Relaxed structures: Rb2SnCl4I2

In Rb2SnCl4I2, every Rb atom was replaced by Na, K or Cs. Each began in the structure of Rb2SnCl4I2, and the atoms and the lattice relaxed within its symmetry.

Rb2SnCl4I2 (I4/mmm), unstable to distortion according to a learned potential, relaxed in PBEsol (VASP):
{"group": "I4/mmm", "cell": {"a": 7.609, "c": 10.423}, "sites": [["Cl", "8h", 0.2294, 0.2294, 0], ["I", "4e", 0, 0, 0.2699], ["Rb", "4d", 0, 0.5, 0.25], ["Sn", "2a", 0, 0, 0]]}

Rb2SnCl4I2 (I4/mmm), unstable to distortion according to a learned potential, relaxed in PBEsol+D3(BJ) (GPAW):
{"group": "I4/mmm", "cell": {"a": 7.392, "c": 10.19}, "sites": [["Cl", "8h", 0.2351, 0.2351, 0], ["I", "4e", 0, 0, 0.2739], ["Rb", "4d", 0, 0.5, 0.25], ["Sn", "2a", 0, 0, 0]]}

Rb2SnCl4I2 (I4/mmm), unstable to distortion according to a learned potential, relaxed in revTPSS (VASP):
{"group": "I4/mmm", "cell": {"a": 7.784, "c": 10.734}, "sites": [["Cl", "8h", 0.2258, 0.2258, 0], ["I", "4e", 0, 0, 0.2635], ["Rb", "4d", 0, 0.5, 0.25], ["Sn", "2a", 0, 0, 0]]}

Rb2SnCl4I2 (I4/mmm), unstable to distortion according to a learned potential, relaxed in OFR2 (VASP):
{"group": "I4/mmm", "cell": {"a": 7.529, "c": 10.431}, "sites": [["Cl", "8h", 0.2312, 0.2312, 0], ["I", "4e", 0, 0, 0.2692], ["Rb", "4d", 0, 0.5, 0.25], ["Sn", "2a", 0, 0, 0]]}

Na2SnCl4I2 (I4/mmm), unstable to distortion according to a learned potential, relaxed in PBEsol (VASP):
{"group": "I4/mmm", "cell": {"a": 6.925, "c": 11.328}, "sites": [["Cl", "8h", 0.2482, 0.2482, 0], ["I", "4e", 0, 0, 0.2516], ["Na", "4d", 0, 0.5, 0.25], ["Sn", "2a", 0, 0, 0]]}

Na2SnCl4I2 (I4/mmm), unstable to distortion according to a learned potential, relaxed in PBEsol+D3(BJ) (GPAW):
{"group": "I4/mmm", "cell": {"a": 6.76, "c": 11.132}, "sites": [["Cl", "8h", 0.2471, 0.2471, 0.5], ["I", "4e", 0, 0, 0.2541], ["Na", "4d", 0, 0.5, 0.25], ["Sn", "2a", 0, 0, 0]]}

K2SnCl4I2 (I4/mmm), unstable to distortion according to a learned potential, relaxed in PBEsol (VASP):
{"group": "I4/mmm", "cell": {"a": 7.377, "c": 10.725}, "sites": [["Cl", "8h", 0.2358, 0.2358, 0], ["I", "4e", 0, 0, 0.2627], ["K", "4d", 0, 0.5, 0.25], ["Sn", "2a", 0, 0, 0]]}

K2SnCl4I2 (I4/mmm), unstable to distortion according to a learned potential, relaxed in PBEsol+D3(BJ) (GPAW):
{"group": "I4/mmm", "cell": {"a": 7.135, "c": 10.575}, "sites": [["Cl", "8h", 0.2426, 0.2426, 0], ["I", "4e", 0, 0, 0.2643], ["K", "4d", 0, 0.5, 0.25], ["Sn", "2a", 0, 0, 0]]}

Cs2SnCl4I2 (I4/mmm), relaxed in PBEsol+D3(BJ) (GPAW):
{"group": "I4/mmm", "cell": {"a": 7.758, "c": 9.608}, "sites": [["Cl", "8h", 0.2247, 0.2247, 0], ["Cs", "4d", 0, 0.5, 0.25], ["I", "4e", 0, 0, 0.2915], ["Sn", "2a", 0, 0, 0]]}

Cs2SnCl4I2 (I4/mmm), relaxed in revTPSS (VASP):
{"group": "I4/mmm", "cell": {"a": 8.048, "c": 10.568}, "sites": [["Cl", "8h", 0.219, 0.219, 0], ["Cs", "4d", 0, 0.5, 0.25], ["I", "4e", 0, 0, 0.2678], ["Sn", "2a", 0, 0, 0]]}

Cs2SnCl4I2 (I4/mmm), relaxed in OFR2 (VASP):
{"group": "I4/mmm", "cell": {"a": 7.85, "c": 10.053}, "sites": [["Cl", "8h", 0.2226, 0.2226, 0], ["Cs", "4d", 0, 0.5, 0.25], ["I", "4e", 0, 0, 0.2798], ["Sn", "2a", 0, 0, 0]]}

K2SnCl4I2 (I4/mmm), held on the lattice of Rb2SnCl4I2, relaxed in r2SCAN (VASP):
{"group": "I4/mmm", "cell": {"a": 7.678, "c": 10.604}, "sites": [["Cl", "8h", 0.2274, 0.2274, 0], ["I", "4e", 0, 0, 0.2665], ["K", "4d", 0, 0.5, 0.25], ["Sn", "2a", 0, 0, 0]]}

K2SnCl4I2 (I4/mmm), held on the lattice of Rb2SnCl4I2, relaxed in PBEsol (VASP):
{"group": "I4/mmm", "cell": {"a": 7.609, "c": 10.423}, "sites": [["Cl", "8h", 0.2294, 0.2294, 0], ["I", "4e", 0, 0, 0.2698], ["K", "4d", 0, 0.5, 0.25], ["Sn", "2a", 0, 0, 0]]}

K2SnCl4I2 (I4/mmm), held on the lattice of Rb2SnCl4I2, relaxed in PBEsol+D3(BJ) (GPAW):
{"group": "I4/mmm", "cell": {"a": 7.392, "c": 10.19}, "sites": [["Cl", "8h", 0.235, 0.235, 0], ["I", "4e", 0, 0, 0.2738], ["K", "4d", 0, 0.5, 0.25], ["Sn", "2a", 0, 0, 0]]}
